Relaxed crystal structures

NaInSn3Ge2 (C2), relaxed in r2SCAN:
{"group": "C2", "cell": {"a": 6.393, "b": 10.808, "c": 5.986, "beta": 91.2}, "sites": [["Na", "2a", 0, 0.92, 0], ["In", "2a", 0, 0.2416, 0], ["Sn", "4c", 0.6494, 0.1183, 0.1787], ["Sn", "2b", 0, 0.7892, 0.5], ["Ge", "4c", 0.6301, 0.8883, 0.3449]]}

NaInSn3Ge2 (P21212), relaxed in r2SCAN:
{"group": "P2_12_12", "cell": {"a": 5.999, "b": 6.439, "c": 10.731}, "sites": [["Na", "2b", 0, 0.5, 0.1491], ["In", "2a", 0, 0, 0.988], ["Sn", "4c", 0.3163, 0.6385, 0.6455], ["Sn", "2b", 0, 0.5, 0.4687], ["Ge", "4c", 0.1448, 0.642, 0.8759]]}

Ba2InSb3Te (Cm), relaxed in r2SCAN:
{"group": "Im", "cell": {"a": 4.583, "b": 4.523, "c": 24.574, "beta": 90.04}, "sites": [["In", "2a", 0, 0, 0], ["Sb", "2a", 0.5002, 0, 0.0659], ["Te", "2a", 0.5006, 0, 0.4222], ["Ba", "2a", 0.5026, 0, 0.6329], ["Ba", "2a", 0.501, 0, 0.8584], ["Sb", "2a", 0.0754, 0, 0.2451], ["Sb", "2a", 0.992, 0, 0.7478]]}

RbInSn3Ge2 (Cmc21), relaxed in r2SCAN:
{"group": "Cmc2_1", "cell": {"a": 4.554, "b": 12.433, "c": 14.98}, "sites": [["Rb", "4a", 0, 0.7149, 0.75], ["In", "4a", 0, 0.5579, 0.3505], ["Sn", "4a", 0, 0.5606, 0.1547], ["Sn", "4a", 0, 0.2399, 0.5529], ["Sn", "4a", 0, 0.2374, 0.9426], ["Ge", "4a", 0, 0.0239, 0.5789], ["Ge", "4a", 0, 0.025, 0.9153]]}

RbInSn3Ge2 (Pc), relaxed in r2SCAN:
{"group": "Pn", "cell": {"a": 6.321, "b": 6.312, "c": 11.175, "beta": 90.28}, "sites": [["Rb", "2a", 0.13, 0.8868, 0], ["In", "2a", 0.1508, 0.9108, 0.3714], ["Sn", "2a", 0.1514, 0.9133, 0.6318], ["Sn", "2a", 0.8355, 0.5959, 0.3672], ["Sn", "2a", 0.8308, 0.592, 0.6334], ["Ge", "2a", -0.011, 0.2509, 0.2548], ["Ge", "2a", 0.488, 0.7486, 0.2555]]}

KInSn2Ge3 (Cmc21), relaxed in r2SCAN:
{"group": "Cmc2_1", "cell": {"a": 4.414, "b": 12.137, "c": 14.495}, "sites": [["K", "4a", 0, 0.7088, 0.75], ["In", "4a", 0, 0.566, 0.3466], ["Ge", "4a", 0, 0.5712, 0.1585], ["Sn", "4a", 0, 0.2521, 0.5443], ["Ge", "4a", 0, 0.236, 0.9376], ["Sn", "4a", 0, 0.0198, 0.5828], ["Ge", "4a", 0, 0.0345, 0.9037]]}

KInGe3Si2 (Cmc21), relaxed in r2SCAN:
{"group": "Cmc2_1", "cell": {"a": 4.152, "b": 11.298, "c": 13.938}, "sites": [["K", "4a", 0, 0.7095, 0.755], ["In", "4a", 0, 0.5647, 0.348], ["Ge", "4a", 0, 0.5708, 0.1531], ["Si", "4a", 0, 0.2385, 0.5576], ["Ge", "4a", 0, 0.2458, 0.9615], ["Si", "4a", 0, 0.0261, 0.5891], ["Ge", "4a", 0, 0.0357, 0.9235]]}

NaInSn3Ge2 (P21212), relaxed in HSEsol:
{"group": "P2_12_12", "cell": {"a": 5.911, "b": 6.369, "c": 10.663}, "sites": [["Na", "2b", 0, 0.5, 0.1502], ["In", "2a", 0, 0, 0.988], ["Sn", "4c", 0.3164, 0.639, 0.6452], ["Sn", "2b", 0, 0.5, 0.469], ["Ge", "4c", 0.1448, 0.6429, 0.8752]]}

InGaTe3Se2 (Cm), relaxed in r2SCAN:
{"group": "Cm", "cell": {"a": 15.705, "b": 4.063, "c": 7.483, "beta": 98.97}, "sites": [["In", "2a", 0.0564, 0, 0.1715], ["Ga", "2a", 0.4419, 0, 0.8504], ["Se", "2a", 0.5983, 0, 0.9755], ["Se", "2a", 0.8925, 0, 1.0055], ["Te", "2a", 0.1144, 0, 0.535], ["Te", "2a", 0.7542, 0, 0.5115], ["Te", "2a", 0.3947, 0, 0.5035]]}

Hf2Co3InSn (R3m), relaxed in r2SCAN:
{"group": "R3m", "cell": {"a": 4.366, "c": 21.201}, "sites": [["In", "3a", 0, 0, 0], ["Co", "3a", 0, 0, 0.1261], ["Hf", "3a", 0, 0, 0.2502], ["Co", "3a", 0, 0, 0.3776], ["Sn", "3a", 0, 0, 0.5049], ["Co", "3a", 0, 0, 0.6299], ["Hf", "3a", 0, 0, 0.7562]]}
